Relaxed crystal structures

Mg2VN3 (C2/c), relaxed in r2SCAN:
{"group": "C2/c", "cell": {"a": 5.238, "b": 8.978, "c": 5.121, "beta": 109.98}, "sites": [["V", "4e", 0, 0.0743, 0.25], ["Mg", "4e", 0, 0.4101, 0.25], ["Mg", "4e", 0, 0.7454, 0.25], ["N", "4d", 0.25, 0.25, 0.5], ["N", "8f", 0.2777, 0.5713, 0.4982]]}

Mg2VN3 (Cc), relaxed in r2SCAN:
{"group": "Cc", "cell": {"a": 5.264, "b": 9.139, "c": 5.213, "beta": 108.21}, "sites": [["V", "4a", 0.04, 0.0681, 0.29], ["Mg", "4a", 0.0239, 0.4103, 0.219], ["Mg", "4a", 0.0079, 0.7446, 0.2181], ["N", "4a", 0.2308, 0.2289, 0.4374], ["N", "4a", 0.2829, 0.5728, 0.4619], ["N", "4a", 0.7415, 0.5755, -0.0277]]}
